Relaxed surfaces of Ba3TeO2 (Immm)

Miller indices refer to the conventional cell with roughly a = 4.7 Å, b = 5.4 Å, c = 13.5 Å. A slab's termination, or an adsorbate's site, needn't be the most stable one. Unless it was free, the lattice is the bulk crystal's, which may come from another functional.

A (011) slab with H2O added as an adsorbate (Ba12H2O9Te4), relaxed in RPBE with the first 17 atoms held:
27
Lattice="7.8283 0 0 -2.805 8.9424 0 0 0 26.1871" pbc="T T F"
Te 5.923 1.874 6.901
Ba 2.507 3.11 7.746
Ba 1.198 7.867 7.829
O 1.095 5.27 8.425
O 2.323 0.674 8.509
Ba 7.748 0.128 9.3
Ba 6.463 4.343 9.256
O 4.082 3.736 10.241
O 2.679 8.207 10.241
Ba 3.666 1.15 10.714
Ba 2.263 5.621 10.714
Te 0.301 2.55 11.844
Te -1.101 7.021 11.844
Ba 4.765 3.95 12.973
Ba 3.362 8.421 12.973
O 4.349 1.364 13.446
O 2.947 5.835 13.446
Ba 0.759 5.176 14.401
Ba 2.032 0.724 14.587
O 4.627 8.728 15.221
O 5.671 4.331 15.577
O 0.815 2.882 15.902
Ba 6.007 1.589 15.985
Ba 4.25 6.569 16.149
H 6.403 4.433 16.21
H 1.178 3.011 16.794
Te 1.039 7.686 16.901

A (011) slab with H2O added as an adsorbate (Ba12H2O9Te4), relaxed in RPBE with the first 17 atoms held:
27
Lattice="7.8283 0 0 -2.805 8.9424 0 0 0 26.1871" pbc="T T F"
Te 5.923 1.874 6.901
Ba 2.507 3.11 7.746
Ba 1.198 7.867 7.829
O 1.095 5.27 8.425
O 2.323 0.674 8.509
Ba 7.748 0.128 9.3
Ba 6.463 4.343 9.256
O 4.082 3.736 10.241
O 2.679 8.207 10.241
Ba 3.666 1.15 10.714
Ba 2.263 5.621 10.714
Te 0.301 2.55 11.844
Te -1.101 7.021 11.844
Ba 4.765 3.95 12.973
Ba 3.362 8.421 12.973
O 4.349 1.364 13.446
O 2.947 5.835 13.446
Ba 2.026 0.53 14.363
Ba 0.602 5.198 14.471
O 5.968 4.309 15.249
O 4.658 8.907 15.176
Ba 5.788 1.702 15.845
Ba 4.567 6.393 15.938
Te 0.898 7.795 16.883
O 2.282 4.659 17.161
H 1.812 5.537 17.334
H 2.163 4.15 17.981

A (011) slab with H2O added as an adsorbate (Ba12H2O9Te4), relaxed in RPBE with the first 17 atoms held:
27
Lattice="7.8283 0 0 -2.805 8.9424 0 0 0 26.1871" pbc="T T F"
Te 5.923 1.874 6.901
Ba 2.507 3.11 7.746
Ba 1.198 7.867 7.829
O 1.095 5.27 8.425
O 2.323 0.674 8.509
Ba 7.748 0.128 9.3
Ba 6.463 4.343 9.256
O 4.082 3.736 10.241
O 2.679 8.207 10.241
Ba 3.666 1.15 10.714
Ba 2.263 5.621 10.714
Te 0.301 2.55 11.844
Te -1.101 7.021 11.844
Ba 4.765 3.95 12.973
Ba 3.362 8.421 12.973
O 4.349 1.364 13.446
O 2.947 5.835 13.446
Ba 2.082 0.504 14.375
Ba 0.575 5.226 14.418
O 5.986 4.283 15.235
O 4.714 8.913 15.18
Ba 5.855 1.738 15.853
Ba 4.555 6.468 16.006
Te 1.135 7.718 16.829
H -0.917 6.922 18.18
O -1.82 6.63 18.488
H -1.956 7.096 19.328

A (010) slab with H2O added as an adsorbate (Ba18H2O13Te6), relaxed in RPBE with the first 24 atoms held:
39
Lattice="9.372 0 0 0 13.8486 0 0 0 21.4025" pbc="T T F"
Ba 2.343 3.987 6.655
Ba 7.029 3.987 6.655
Te 0 6.924 6.714
Te 4.686 6.924 6.714
Ba 2.343 9.862 6.655
Ba 7.029 9.862 6.655
O 0 2.562 6.799
O 4.686 2.562 6.799
O 0 11.286 6.799
O 4.686 11.286 6.799
Ba 0 0 6.864
Ba 4.686 0 6.864
Te 2.343 0 9.451
Te 7.029 0 9.451
Ba 0 3.107 9.451
Ba 4.686 3.107 9.451
O 2.343 4.246 9.451
O 7.029 4.246 9.451
Ba 2.343 6.924 9.451
Ba 7.029 6.924 9.451
O 2.343 9.602 9.451
O 7.029 9.602 9.451
Ba 0 10.742 9.451
Ba 4.686 10.742 9.451
Ba 0.011 -0.001 12.042
Ba 4.676 -0.001 12.042
O 0.036 2.544 12.097
O 4.65 2.544 12.097
O 0.002 11.289 12.097
O 4.685 11.289 12.097
Te 0.013 6.963 12.197
Te 4.674 6.959 12.201
Ba 7.029 9.896 12.243
Ba 7.029 3.908 12.303
Ba 2.344 3.953 12.262
Ba 2.342 9.884 12.255
H 6.261 6.105 14.325
H 7.792 6.111 14.321
O 7.03 5.598 14.681

A (010) slab with H2O added as an adsorbate (Ba18H2O13Te6), relaxed in RPBE with the first 24 atoms held:
39
Lattice="9.372 0 0 0 13.8486 0 0 0 21.4025" pbc="T T F"
Ba 2.343 3.987 6.655
Ba 7.029 3.987 6.655
Te 0 6.924 6.714
Te 4.686 6.924 6.714
Ba 2.343 9.862 6.655
Ba 7.029 9.862 6.655
O 0 2.562 6.799
O 4.686 2.562 6.799
O 0 11.286 6.799
O 4.686 11.286 6.799
Ba 0 0 6.864
Ba 4.686 0 6.864
Te 2.343 0 9.451
Te 7.029 0 9.451
Ba 0 3.107 9.451
Ba 4.686 3.107 9.451
O 2.343 4.246 9.451
O 7.029 4.246 9.451
Ba 2.343 6.924 9.451
Ba 7.029 6.924 9.451
O 2.343 9.602 9.451
O 7.029 9.602 9.451
Ba 0 10.742 9.451
Ba 4.686 10.742 9.451
Ba 4.733 0 12.069
Ba 9.326 0 12.068
O -0.001 2.578 12.11
O 4.69 2.579 12.11
O 0 11.271 12.109
O 4.69 11.269 12.109
Ba 2.343 3.979 12.24
Ba 7.03 4.004 12.221
Te 0.002 6.925 12.195
Te 4.686 6.925 12.195
Ba 7.028 9.847 12.222
Ba 2.343 9.87 12.24
O 7.032 0.011 14.329
H 7.036 0.79 14.91
H 7.035 13.099 14.935
